Relaxed structures from a DFT study of the hcp Ru(0001) / B20 PdAl(001) junction

They can include metastable forms and reference structures, such as a clean host or a free molecule. Learned potentials proposed many of the starting structures, and made any amorphous part.

The stack (32 Al, 32 Pd and 75 Ru atoms), relaxed in r2SCAN under constraints:
139
Lattice="9.7406 0 0 0.1875 9.737 0 0 0 33" pbc="T T F"
Ru 8.236 0.435 6.5
Ru 1.106 1.084 6.5
Ru 3.716 1.734 6.5
Ru 6.326 2.383 6.5
Ru 8.936 3.032 6.5
Ru 1.805 3.681 6.5
Ru 4.415 4.33 6.5
Ru 7.025 4.979 6.5
Ru 9.635 5.628 6.5
Ru 2.504 6.277 6.5
Ru 5.114 6.927 6.5
Ru 7.724 7.576 6.5
Ru 0.594 8.225 6.5
Ru 3.204 8.874 6.5
Ru 5.814 9.523 6.5
Ru 2.607 0.647 8.632
Ru 5.217 1.296 8.632
Ru 7.827 1.945 8.632
Ru 0.697 2.594 8.632
Ru 3.307 3.243 8.632
Ru 5.917 3.892 8.632
Ru 8.527 4.541 8.632
Ru 1.396 5.191 8.632
Ru 4.006 5.84 8.632
Ru 6.616 6.489 8.632
Ru 9.226 7.138 8.632
Ru 2.096 7.787 8.632
Ru 4.706 8.436 8.632
Ru 7.316 9.085 8.632
Ru 9.926 9.735 8.632
Ru 8.231 0.427 10.776
Ru 1.098 1.082 10.76
Ru 3.717 1.736 10.774
Ru 6.32 2.378 10.78
Ru 8.93 3.032 10.769
Ru 1.811 3.692 10.762
Ru 4.411 4.329 10.758
Ru 7.028 4.973 10.77
Ru 9.639 5.634 10.766
Ru 2.508 6.286 10.767
Ru 5.114 6.93 10.769
Ru 7.73 7.572 10.773
Ru 0.588 8.225 10.763
Ru 3.21 8.885 10.769
Ru 5.811 9.524 10.781
Ru 2.597 0.684 12.906
Ru 5.204 1.273 12.944
Ru 7.82 1.929 12.908
Ru 0.709 2.61 12.856
Ru 3.315 3.258 12.917
Ru 5.879 3.887 12.897
Ru 8.549 4.545 12.896
Ru 1.395 5.207 12.915
Ru 4.033 5.824 12.9
Ru 6.595 6.476 12.889
Ru 9.256 7.128 12.94
Ru 2.084 7.822 12.89
Ru 4.726 8.426 12.919
Ru 7.296 9.085 12.931
Ru 9.917 9.718 12.907
Ru 8.946 3.029 14.924
Ru 7.05 4.905 14.914
Ru 2.572 6.36 14.921
Ru 7.739 7.506 14.905
Ru 3.223 8.937 14.897
Ru 8.246 0.403 15.001
Ru 1.007 1.13 14.963
Ru 3.705 1.75 15.042
Ru 6.321 2.398 15.006
Ru 1.77 3.705 14.963
Ru 4.403 4.347 15.056
Ru 9.641 5.617 15.051
Ru 5.106 6.921 15.115
Ru 0.594 8.237 15.063
Ru 5.805 9.512 15.08
Al 2.074 0.688 17.084
Al 6.806 0.983 17.105
Al 1.835 5.525 17.081
Al 6.804 5.954 17.106
Pd 7.781 3.433 17.2
Pd 2.853 7.912 17.195
Pd 7.938 8.359 17.244
Pd 2.986 3.203 17.263
Al 0.497 3.204 17.388
Al 5.373 3.339 17.456
Al 5.36 8.187 17.567
Pd 9.278 0.919 17.809
Pd 4.393 0.82 17.894
Pd 4.375 5.706 17.865
Al 0.51 8.079 17.886
Pd 9.201 5.722 17.953
Al 7.708 2.29 19.443
Pd 1.838 4.629 19.431
Pd 6.71 4.73 19.415
Pd 1.992 9.521 19.443
Pd 6.823 9.609 19.442
Al 2.814 2.192 19.497
Al 2.896 7.043 19.518
Al 7.752 7.165 19.479
Pd 0.398 2.253 20.322
Pd 5.282 2.287 20.319
Al 4.332 4.706 20.263
Al 9.191 4.717 20.296
Pd 5.345 7.142 20.319
Al 4.454 9.59 20.311
Al 9.298 9.615 20.258
Pd 0.475 7.126 20.355
Al 6.693 0.811 21.849
Pd 2.857 3.24 21.81
Pd 7.721 3.256 21.807
Al 1.911 5.639 21.85
Al 6.78 5.669 21.842
Pd 2.95 8.11 21.817
Pd 7.814 8.136 21.811
Al 1.815 0.786 21.853
Al 0.359 3.205 22.725
Al 5.229 3.205 22.725
Al 0.452 8.074 22.725
Al 5.323 8.074 22.725
Pd 4.225 0.813 22.757
Pd 9.095 0.813 22.757
Pd 4.319 5.681 22.757
Pd 9.189 5.681 22.757
Al 2.768 2.283 24.237
Al 7.639 2.283 24.237
Pd 1.858 4.685 24.195
Pd 6.728 4.685 24.195
Al 2.862 7.152 24.237
Al 7.732 7.152 24.237
Pd 1.952 9.554 24.195
Pd 6.822 9.554 24.195
Pd 0.371 2.248 25.189
Pd 5.241 2.248 25.189
Al 4.331 4.725 25.156
Al 9.201 4.725 25.156
Pd 0.464 7.117 25.189
Pd 5.335 7.117 25.189
Al 4.424 9.593 25.156
Al 9.295 9.593 25.156

The stack (32 Al, 32 Pd and 75 Ru atoms), relaxed in r2SCAN under constraints:
139
Lattice="9.7406 0 0 0.1875 9.737 0 0 0 33" pbc="T T F"
Ru 8.236 0.435 6.5
Ru 1.106 1.084 6.5
Ru 3.716 1.734 6.5
Ru 6.326 2.383 6.5
Ru 8.936 3.032 6.5
Ru 1.805 3.681 6.5
Ru 4.415 4.33 6.5
Ru 7.025 4.979 6.5
Ru 9.635 5.628 6.5
Ru 2.504 6.277 6.5
Ru 5.114 6.927 6.5
Ru 7.724 7.576 6.5
Ru 0.594 8.225 6.5
Ru 3.204 8.874 6.5
Ru 5.814 9.523 6.5
Ru 2.607 0.647 8.632
Ru 5.217 1.296 8.632
Ru 7.827 1.945 8.632
Ru 0.697 2.594 8.632
Ru 3.307 3.243 8.632
Ru 5.917 3.892 8.632
Ru 8.527 4.541 8.632
Ru 1.396 5.191 8.632
Ru 4.006 5.84 8.632
Ru 6.616 6.489 8.632
Ru 9.226 7.138 8.632
Ru 2.096 7.787 8.632
Ru 4.706 8.436 8.632
Ru 7.316 9.085 8.632
Ru 9.926 9.735 8.632
Ru 8.245 0.443 10.766
Ru 1.105 1.08 10.766
Ru 3.713 1.734 10.767
Ru 6.329 2.386 10.758
Ru 8.931 3.031 10.768
Ru 1.804 3.688 10.76
Ru 4.409 4.347 10.774
Ru 7.024 4.985 10.772
Ru 9.634 5.623 10.768
Ru 2.509 6.275 10.771
Ru 5.11 6.927 10.773
Ru 7.724 7.571 10.762
Ru 0.594 8.228 10.763
Ru 3.213 8.885 10.767
Ru 5.801 9.526 10.761
Ru 7.31 9.103 12.849
Ru 2.605 0.66 12.937
Ru 5.212 1.302 12.888
Ru 7.827 1.949 12.915
Ru 0.699 2.587 12.888
Ru 3.297 3.245 12.889
Ru 5.912 3.895 12.889
Ru 8.528 4.537 12.904
Ru 1.386 5.185 12.926
Ru 6.605 6.494 12.925
Ru 9.245 7.123 12.9
Ru 2.102 7.805 12.863
Ru 0.191 9.725 12.914
Ru 4.003 5.861 12.958
Ru 4.719 8.435 12.955
Ru 7.765 7.63 14.91
Ru 8.223 0.408 14.986
Ru 1.05 1.102 15.015
Ru 3.753 1.778 14.994
Ru 6.295 2.388 15.023
Ru 8.976 3.016 14.97
Ru 1.787 3.659 14.974
Ru 4.419 4.301 14.988
Ru 7.024 4.959 14.959
Ru 9.612 5.628 15.027
Ru 2.404 6.332 14.993
Ru 0.634 8.174 15.006
Ru 3.194 8.873 14.991
Ru 5.863 9.582 14.961
Ru 5.155 6.935 15.101
Al 2.558 0.8 17.001
Al 3.674 5.736 16.954
Al 7.418 6.406 16.995
Al 7.746 1.788 17.088
Al 4.796 8.825 17.055
Al 5.844 3.984 17.213
Al 9.886 9.457 17.156
Pd 3.193 3.286 17.323
Pd 8.458 4.222 17.264
Al 1.161 4.731 17.321
Pd 7.32 8.915 17.357
Pd 2.465 8.008 17.537
Pd 9.72 6.913 17.666
Pd 5.282 1.507 17.799
Pd 0.516 2.087 17.837
Pd 5.398 6.739 18.214
Pd 2.86 0.808 19.44
Pd 2.873 5.641 19.361
Pd 7.763 0.904 19.46
Al 8.755 3.299 19.53
Pd 7.712 5.711 19.498
Al 8.695 8.175 19.497
Al 3.934 3.184 19.594
Al 3.863 8.108 19.631
Al 0.457 5.803 20.184
Al 0.46 0.934 20.273
Al 5.344 0.869 20.3
Pd 6.314 3.312 20.341
Pd 1.439 8.17 20.335
Pd 1.465 3.353 20.352
Pd 6.376 8.219 20.412
Al 5.369 5.734 20.459
Pd 8.767 4.313 21.84
Pd 8.851 9.177 21.833
Al 2.821 1.832 21.89
Al 7.72 1.848 21.885
Pd 3.861 4.285 21.86
Al 2.891 6.686 21.871
Al 7.811 6.711 21.888
Pd 3.965 9.175 21.864
Pd 0.376 1.857 22.794
Pd 5.246 1.857 22.794
Al 1.38 4.249 22.762
Al 6.25 4.249 22.762
Pd 0.47 6.725 22.794
Pd 5.34 6.725 22.794
Al 1.474 9.118 22.762
Al 6.344 9.118 22.762
Pd 2.785 0.861 24.232
Pd 7.656 0.861 24.232
Pd 2.879 5.729 24.232
Pd 7.749 5.729 24.232
Al 3.79 3.327 24.275
Al 8.66 3.327 24.275
Al 3.883 8.196 24.275
Al 8.754 8.196 24.275
Al 0.388 0.9 25.194
Al 5.258 0.9 25.194
Pd 1.392 3.292 25.226
Pd 6.262 3.292 25.226
Al 0.482 5.769 25.194
Al 5.352 5.769 25.194
Pd 1.486 8.161 25.226
Pd 6.356 8.161 25.226

The stack (32 Al, 32 Pd and 75 Ru atoms), relaxed in r2SCAN under constraints:
139
Lattice="9.7406 0 0 0.1875 9.737 0 0 0 33" pbc="T T F"
Ru 8.236 0.435 6.5
Ru 1.106 1.084 6.5
Ru 3.716 1.734 6.5
Ru 6.326 2.383 6.5
Ru 8.936 3.032 6.5
Ru 1.805 3.681 6.5
Ru 4.415 4.33 6.5
Ru 7.025 4.979 6.5
Ru 9.635 5.628 6.5
Ru 2.504 6.277 6.5
Ru 5.114 6.927 6.5
Ru 7.724 7.576 6.5
Ru 0.594 8.225 6.5
Ru 3.204 8.874 6.5
Ru 5.814 9.523 6.5
Ru 2.607 0.647 8.632
Ru 5.217 1.296 8.632
Ru 7.827 1.945 8.632
Ru 0.697 2.594 8.632
Ru 3.307 3.243 8.632
Ru 5.917 3.892 8.632
Ru 8.527 4.541 8.632
Ru 1.396 5.191 8.632
Ru 4.006 5.84 8.632
Ru 6.616 6.489 8.632
Ru 9.226 7.138 8.632
Ru 2.096 7.787 8.632
Ru 4.706 8.436 8.632
Ru 7.316 9.085 8.632
Ru 9.926 9.735 8.632
Ru 8.239 0.436 10.769
Ru 1.104 1.08 10.777
Ru 3.716 1.735 10.765
Ru 6.332 2.398 10.767
Ru 8.934 3.037 10.765
Ru 1.809 3.675 10.773
Ru 4.419 4.335 10.763
Ru 7.032 4.978 10.762
Ru 9.633 5.634 10.778
Ru 2.505 6.281 10.781
Ru 5.103 6.927 10.753
Ru 7.736 7.588 10.772
Ru 0.59 8.223 10.783
Ru 3.194 8.869 10.775
Ru 5.816 9.527 10.753
Ru 6.608 6.512 12.844
Ru 2.6 0.637 12.9
Ru 5.243 1.306 12.861
Ru 7.844 1.954 12.917
Ru 0.671 2.584 12.896
Ru 3.332 3.253 12.899
Ru 5.919 3.918 12.934
Ru 8.546 4.532 12.92
Ru 1.391 5.185 12.896
Ru 4.011 5.83 12.932
Ru 9.232 7.137 12.95
Ru 2.077 7.792 12.949
Ru 4.706 8.44 12.866
Ru 7.317 9.114 12.906
Ru 9.919 9.719 12.935
Ru 3.752 1.731 14.898
Ru 1.827 3.608 14.911
Ru 7.081 5.077 14.936
Ru 5.099 6.957 14.924
Ru 8.261 0.45 15.014
Ru 1.116 1.091 15.036
Ru 6.309 2.409 14.977
Ru 8.943 3.059 15.047
Ru 2.476 6.264 14.998
Ru 7.639 7.609 14.97
Ru 3.239 8.855 14.993
Ru 5.741 9.566 14.98
Ru 4.414 4.327 15.063
Ru 9.681 5.604 15.073
Ru 0.574 8.231 15.073
Al 6.56 4.078 17.056
Al 1.84 4.58 17.133
Al 8.591 6.921 17.118
Al 3.703 6.992 17.097
Al 6.983 9.142 17.072
Al 1.991 9.377 17.106
Pd 2.747 2.169 17.198
Pd 7.695 1.856 17.253
Al 5.189 1.839 17.374
Pd 6.149 6.516 17.394
Al 0.345 2.076 17.505
Pd 1.191 6.833 17.493
Pd 9.009 4.455 17.775
Pd 4.459 9.298 17.819
Pd 9.374 9.287 17.918
Pd 4.243 4.44 17.99
Al 2.829 1.041 19.445
Pd 6.671 3.354 19.443
Pd 1.787 3.465 19.442
Pd 6.88 8.281 19.441
Al 7.681 0.923 19.524
Al 7.662 5.79 19.476
Al 2.799 5.891 19.505
Pd 2.066 8.402 19.479
Pd 5.244 1.016 20.311
Pd 0.396 1.053 20.319
Al 4.292 3.478 20.325
Al 9.146 3.477 20.251
Pd 0.409 5.89 20.296
Pd 5.303 5.897 20.315
Al 4.475 8.343 20.271
Al 9.359 8.321 20.277
Pd 2.829 2.009 21.818
Pd 7.703 1.997 21.819
Al 1.865 4.427 21.849
Al 6.741 4.404 21.84
Pd 2.923 6.882 21.819
Pd 7.797 6.857 21.8
Al 6.85 9.274 21.848
Al 1.991 9.308 21.859
Al 0.334 1.953 22.723
Al 5.204 1.953 22.723
Al 0.428 6.822 22.723
Al 5.298 6.822 22.723
Pd 4.294 4.43 22.755
Pd 9.164 4.43 22.755
Pd 4.388 9.298 22.755
Pd 9.258 9.298 22.755
Al 2.744 1.032 24.235
Al 7.614 1.032 24.235
Pd 1.833 3.434 24.192
Pd 6.703 3.434 24.192
Al 2.837 5.9 24.235
Al 7.708 5.9 24.235
Pd 1.927 8.302 24.192
Pd 6.797 8.302 24.192
Pd 0.346 0.997 25.186
Pd 5.216 0.997 25.186
Al 4.306 3.473 25.154
Al 9.176 3.473 25.154
Pd 0.44 5.865 25.186
Pd 5.31 5.865 25.186
Al 4.4 8.341 25.154
Al 9.27 8.341 25.154

The stack (31 Al, 31 Pd and 75 Ru atoms), relaxed in r2SCAN under constraints:
137
Lattice="9.7406 0 0 0.1875 9.737 0 0 0 33" pbc="T T F"
Ru 8.236 0.435 6.5
Ru 1.106 1.084 6.5
Ru 3.716 1.734 6.5
Ru 6.326 2.383 6.5
Ru 8.936 3.032 6.5
Ru 1.805 3.681 6.5
Ru 4.415 4.33 6.5
Ru 7.025 4.979 6.5
Ru 9.635 5.628 6.5
Ru 2.504 6.277 6.5
Ru 5.114 6.927 6.5
Ru 7.724 7.576 6.5
Ru 0.594 8.225 6.5
Ru 3.204 8.874 6.5
Ru 5.814 9.523 6.5
Ru 2.607 0.647 8.632
Ru 5.217 1.296 8.632
Ru 7.827 1.945 8.632
Ru 0.697 2.594 8.632
Ru 3.307 3.243 8.632
Ru 5.917 3.892 8.632
Ru 8.527 4.541 8.632
Ru 1.396 5.191 8.632
Ru 4.006 5.84 8.632
Ru 6.616 6.489 8.632
Ru 9.226 7.138 8.632
Ru 2.096 7.787 8.632
Ru 4.706 8.436 8.632
Ru 7.316 9.085 8.632
Ru 9.926 9.735 8.632
Ru 8.235 0.434 10.768
Ru 1.111 1.079 10.762
Ru 3.716 1.731 10.774
Ru 6.327 2.385 10.766
Ru 8.932 3.034 10.762
Ru 1.811 3.683 10.759
Ru 4.413 4.336 10.769
Ru 7.023 4.98 10.756
Ru 9.633 5.632 10.768
Ru 2.503 6.278 10.769
Ru 5.109 6.931 10.766
Ru 7.727 7.585 10.768
Ru 0.588 8.224 10.766
Ru 3.203 8.883 10.768
Ru 5.812 9.532 10.767
Ru 5.215 1.296 12.911
Ru 7.835 1.945 12.919
Ru 0.708 2.583 12.873
Ru 3.308 3.237 12.902
Ru 5.927 3.906 12.922
Ru 8.514 4.55 12.889
Ru 1.393 5.176 12.904
Ru 4.001 5.847 12.916
Ru 6.615 6.492 12.872
Ru 9.227 7.141 12.925
Ru 2.094 7.793 12.887
Ru 4.704 8.452 12.906
Ru 7.295 9.097 12.926
Ru 9.924 9.731 12.894
Ru 2.612 0.644 12.956
Ru 8.247 0.414 14.976
Ru 1.063 1.098 14.993
Ru 3.757 1.758 15.04
Ru 6.325 2.384 14.998
Ru 8.992 3.051 14.951
Ru 1.811 3.64 14.99
Ru 4.411 4.317 14.973
Ru 7.01 5.04 14.974
Ru 9.632 5.606 14.989
Ru 2.446 6.306 14.979
Ru 5.159 6.979 14.956
Ru 7.664 7.593 15.028
Ru 0.631 8.229 14.991
Ru 3.212 8.81 15.007
Ru 5.773 9.555 15.03
Al 3.989 6.012 16.921
Al 2.555 0.537 17.05
Al 7.994 1.972 17.01
Al 5.938 3.965 17.126
Al 9.118 7.038 17.056
Pd 8.435 4.48 17.214
Al 1.356 4.986 17.212
Pd 3.39 3.387 17.316
Al 7.199 9.106 17.268
Pd 9.832 9.57 17.272
Pd 5.486 1.397 17.507
Pd 0.769 2.461 17.511
Pd 2.02 7.561 17.471
Pd 6.324 6.721 17.572
Al 4.475 8.387 18.89
Pd 3.384 1.073 19.294
Pd 8.196 1.106 19.289
Pd 3.485 5.915 19.276
Al 4.464 3.433 19.44
Al 9.297 3.579 19.352
Pd 8.422 6.078 19.366
Al 9.422 8.416 19.382
Al 0.957 1.18 19.936
Pd 6.887 8.457 20.029
Al 5.857 1.146 20.107
Pd 1.984 3.593 20.108
Pd 6.88 3.644 20.051
Al 1.123 6.107 20.087
Al 5.949 6.07 20.068
Pd 2.14 8.488 20.137
Pd 4.469 4.596 21.622
Pd 9.345 4.607 21.634
Al 3.537 7.019 21.643
Pd 4.56 9.421 21.583
Pd 9.43 9.486 21.634
Al 3.388 2.106 21.682
Al 8.281 2.16 21.652
Al 8.369 7.051 21.683
Al 1.967 4.547 22.521
Al 6.837 4.547 22.521
Al 2.061 9.415 22.521
Al 6.931 9.415 22.521
Pd 0.963 2.154 22.553
Pd 5.833 2.154 22.553
Pd 1.057 7.023 22.553
Pd 5.927 7.023 22.553
Pd 3.372 1.159 23.99
Pd 8.243 1.159 23.99
Al 4.377 3.625 24.033
Al 9.247 3.625 24.033
Pd 3.466 6.027 23.99
Pd 8.336 6.027 23.99
Al 4.47 8.493 24.033
Al 9.341 8.493 24.033
Al 0.975 1.198 24.952
Al 5.845 1.198 24.952
Pd 1.979 3.59 24.984
Pd 6.849 3.59 24.984
Al 1.069 6.066 24.952
Al 5.939 6.066 24.952
Pd 2.073 8.459 24.984
Pd 6.943 8.459 24.984

The stack (32 Al, 32 Pd and 74 Ru atoms), relaxed in r2SCAN under constraints:
138
Lattice="9.7406 0 0 0.1875 9.737 0 0 0 33" pbc="T T F"
Ru 8.236 0.435 6.5
Ru 1.106 1.084 6.5
Ru 3.716 1.734 6.5
Ru 6.326 2.383 6.5
Ru 8.936 3.032 6.5
Ru 1.805 3.681 6.5
Ru 4.415 4.33 6.5
Ru 7.025 4.979 6.5
Ru 9.635 5.628 6.5
Ru 2.504 6.277 6.5
Ru 5.114 6.927 6.5
Ru 7.724 7.576 6.5
Ru 0.594 8.225 6.5
Ru 3.204 8.874 6.5
Ru 5.814 9.523 6.5
Ru 2.607 0.647 8.632
Ru 5.217 1.296 8.632
Ru 7.827 1.945 8.632
Ru 0.697 2.594 8.632
Ru 3.307 3.243 8.632
Ru 5.917 3.892 8.632
Ru 8.527 4.541 8.632
Ru 1.396 5.191 8.632
Ru 4.006 5.84 8.632
Ru 6.616 6.489 8.632
Ru 9.226 7.138 8.632
Ru 2.096 7.787 8.632
Ru 4.706 8.436 8.632
Ru 7.316 9.085 8.632
Ru 9.926 9.735 8.632
Ru 8.24 0.44 10.769
Ru 1.105 1.105 10.757
Ru 3.728 1.742 10.767
Ru 6.336 2.379 10.77
Ru 8.939 3.034 10.786
Ru 1.798 3.681 10.766
Ru 4.414 4.334 10.779
Ru 7.028 4.972 10.773
Ru 9.628 5.619 10.761
Ru 2.499 6.272 10.76
Ru 5.115 6.928 10.769
Ru 7.721 7.578 10.778
Ru 0.586 8.228 10.756
Ru 3.212 8.886 10.752
Ru 5.815 9.516 10.768
Ru 2.097 7.811 12.828
Ru 0.033 0.013 12.876
Ru 2.612 0.678 12.886
Ru 5.253 1.263 12.898
Ru 7.842 1.982 12.918
Ru 0.674 2.624 12.938
Ru 3.296 3.261 12.903
Ru 5.926 3.858 12.915
Ru 8.528 4.512 12.922
Ru 1.381 5.173 12.919
Ru 3.996 5.862 12.904
Ru 6.606 6.472 12.907
Ru 9.225 7.133 12.885
Ru 4.708 8.441 12.92
Ru 7.287 9.09 12.908
Ru 8.307 0.378 14.914
Ru 3.813 1.754 14.925
Ru 4.391 4.381 14.94
Ru 0.588 8.209 14.918
Ru 3.103 8.941 14.913
Ru 1.097 1.127 15.022
Ru 6.963 4.955 15.001
Ru 9.637 5.631 14.98
Ru 2.446 6.354 14.951
Ru 5.158 6.873 15
Ru 7.706 7.588 14.951
Ru 6.334 2.351 15.097
Ru 1.809 3.711 15.061
Ru 5.817 9.496 15.077
Pd 8.861 3.228 16.521
Al 2.824 0.757 17.024
Al 8.044 5.828 17.032
Al 7.606 0.983 17.118
Al 3.172 5.529 17.087
Pd 3.881 3.143 17.194
Pd 4.126 8.059 17.162
Pd 8.988 8.252 17.186
Al 1.688 8.034 17.4
Al 6.529 8.158 17.435
Al 6.421 3.38 17.475
Al 1.373 3.164 17.666
Pd 0.377 0.834 17.807
Pd 5.271 0.821 17.836
Pd 0.669 5.671 17.784
Pd 5.566 5.701 17.751
Al 8.729 2.306 19.282
Pd 7.827 4.669 19.281
Pd 2.965 9.48 19.336
Pd 2.906 4.62 19.399
Al 3.959 7.032 19.408
Al 8.845 7.098 19.394
Pd 7.845 9.552 19.36
Al 3.826 2.164 19.456
Pd 1.401 2.228 20.234
Pd 6.329 2.258 20.195
Al 0.518 4.707 20.216
Al 5.415 4.676 20.174
Pd 1.541 7.102 20.232
Pd 6.415 7.106 20.223
Al 0.578 9.556 20.181
Al 5.464 9.55 20.198
Pd 3.907 3.217 21.732
Pd 8.758 3.225 21.699
Al 7.827 5.634 21.748
Pd 3.988 8.087 21.719
Pd 8.857 8.092 21.723
Al 2.846 0.752 21.76
Al 7.731 0.781 21.756
Al 2.957 5.632 21.773
Al 1.403 3.174 22.632
Al 6.273 3.174 22.632
Al 1.496 8.043 22.632
Al 6.367 8.043 22.632
Pd 0.399 0.782 22.664
Pd 5.269 0.782 22.664
Pd 0.492 5.651 22.664
Pd 5.363 5.651 22.664
Al 3.812 2.253 24.144
Al 8.683 2.253 24.144
Pd 2.902 4.655 24.102
Pd 7.772 4.655 24.102
Al 3.906 7.121 24.144
Al 8.776 7.121 24.144
Pd 2.996 9.523 24.102
Pd 7.866 9.523 24.102
Pd 1.415 2.218 25.096
Pd 6.285 2.218 25.096
Al 0.504 4.694 25.063
Al 5.375 4.694 25.063
Pd 1.508 7.086 25.096
Pd 6.379 7.086 25.096
Al 0.598 9.562 25.063
Al 5.468 9.562 25.063

One of the parted halves (75 Ru atoms), relaxed in r2SCAN with the first 30 atoms held:
75
Lattice="9.7406 0 0 0.1875 9.737 0 0 0 33" pbc="T T F"
Ru 8.236 0.435 6.5
Ru 1.106 1.084 6.5
Ru 3.716 1.734 6.5
Ru 6.326 2.383 6.5
Ru 8.936 3.032 6.5
Ru 1.805 3.681 6.5
Ru 4.415 4.33 6.5
Ru 7.025 4.979 6.5
Ru 9.635 5.628 6.5
Ru 2.504 6.277 6.5
Ru 5.114 6.927 6.5
Ru 7.724 7.576 6.5
Ru 0.594 8.225 6.5
Ru 3.204 8.874 6.5
Ru 5.814 9.523 6.5
Ru 2.607 0.647 8.632
Ru 5.217 1.296 8.632
Ru 7.827 1.945 8.632
Ru 0.697 2.594 8.632
Ru 3.307 3.243 8.632
Ru 5.917 3.892 8.632
Ru 8.527 4.541 8.632
Ru 1.396 5.191 8.632
Ru 4.006 5.84 8.632
Ru 6.616 6.489 8.632
Ru 9.226 7.138 8.632
Ru 2.096 7.787 8.632
Ru 4.706 8.436 8.632
Ru 7.316 9.085 8.632
Ru 9.926 9.735 8.632
Ru 8.234 0.437 10.765
Ru 1.103 1.086 10.765
Ru 3.714 1.736 10.765
Ru 6.323 2.385 10.765
Ru 8.933 3.034 10.765
Ru 1.803 3.683 10.766
Ru 4.413 4.332 10.765
Ru 7.023 4.981 10.766
Ru 9.633 5.63 10.766
Ru 2.502 6.279 10.765
Ru 5.112 6.929 10.765
Ru 7.722 7.578 10.765
Ru 0.592 8.227 10.766
Ru 3.202 8.876 10.765
Ru 5.811 9.525 10.766
Ru 2.608 0.648 12.915
Ru 5.218 1.297 12.915
Ru 7.828 1.946 12.915
Ru 0.697 2.595 12.915
Ru 3.307 3.244 12.915
Ru 5.917 3.893 12.915
Ru 8.527 4.542 12.914
Ru 1.396 5.192 12.915
Ru 4.006 5.84 12.914
Ru 6.616 6.49 12.915
Ru 9.226 7.139 12.914
Ru 2.096 7.788 12.915
Ru 4.705 8.437 12.915
Ru 7.316 9.086 12.915
Ru 9.926 9.735 12.915
Ru 8.237 0.441 14.968
Ru 1.106 1.089 14.968
Ru 3.717 1.739 14.968
Ru 6.326 2.386 14.968
Ru 8.937 3.037 14.968
Ru 1.805 3.685 14.968
Ru 4.416 4.335 14.968
Ru 7.026 4.983 14.968
Ru 9.636 5.634 14.968
Ru 2.505 6.282 14.967
Ru 5.115 6.931 14.968
Ru 7.725 7.58 14.968
Ru 0.595 8.229 14.968
Ru 3.204 8.879 14.968
Ru 5.815 9.527 14.968

One of the parted halves (32 Al and 32 Pd atoms), relaxed in r2SCAN with the first 24 atoms held:
64
Lattice="9.7406 0 0 0.1875 9.737 0 0 0 33" pbc="T T F"
Al 0.334 1.953 22.723
Al 5.204 1.953 22.723
Al 0.428 6.822 22.723
Al 5.298 6.822 22.723
Pd 4.294 4.43 22.755
Pd 9.164 4.43 22.755
Pd 4.388 9.298 22.755
Pd 9.258 9.298 22.755
Al 2.744 1.032 24.235
Al 7.614 1.032 24.235
Pd 1.833 3.434 24.192
Pd 6.703 3.434 24.192
Al 2.837 5.9 24.235
Al 7.708 5.9 24.235
Pd 1.927 8.302 24.192
Pd 6.797 8.302 24.192
Pd 0.346 0.997 25.186
Pd 5.216 0.997 25.186
Al 4.306 3.473 25.154
Al 9.176 3.473 25.154
Pd 0.44 5.865 25.186
Pd 5.31 5.865 25.186
Al 4.4 8.341 25.154
Al 9.27 8.341 25.154
Pd 2.714 2.029 17.09
Pd 7.584 2.03 17.088
Al 1.853 4.526 17.122
Al 6.723 4.526 17.121
Pd 2.807 6.898 17.089
Pd 7.677 6.898 17.089
Al 1.947 9.395 17.121
Al 6.817 9.396 17.121
Al 0.273 1.972 17.813
Al 5.144 1.972 17.813
Al 0.367 6.841 17.812
Al 5.237 6.84 17.813
Pd 4.285 4.419 17.897
Pd 9.155 4.42 17.897
Pd 4.378 9.288 17.897
Pd 9.248 9.288 17.897
Al 2.769 1.041 19.426
Al 7.64 1.041 19.425
Pd 1.815 3.455 19.431
Pd 6.686 3.456 19.431
Al 2.864 5.91 19.426
Al 7.734 5.91 19.425
Pd 1.909 8.324 19.431
Pd 6.779 8.324 19.431
Pd 0.354 1.022 20.32
Pd 5.224 1.023 20.32
Al 4.292 3.486 20.299
Al 9.162 3.486 20.299
Pd 0.448 5.891 20.32
Pd 5.319 5.891 20.32
Al 4.385 8.355 20.299
Al 9.256 8.355 20.299
Pd 2.819 1.992 21.806
Pd 7.689 1.991 21.805
Al 1.886 4.406 21.841
Al 6.756 4.407 21.842
Pd 2.912 6.86 21.805
Pd 7.783 6.86 21.805
Al 1.98 9.275 21.841
Al 6.85 9.275 21.841
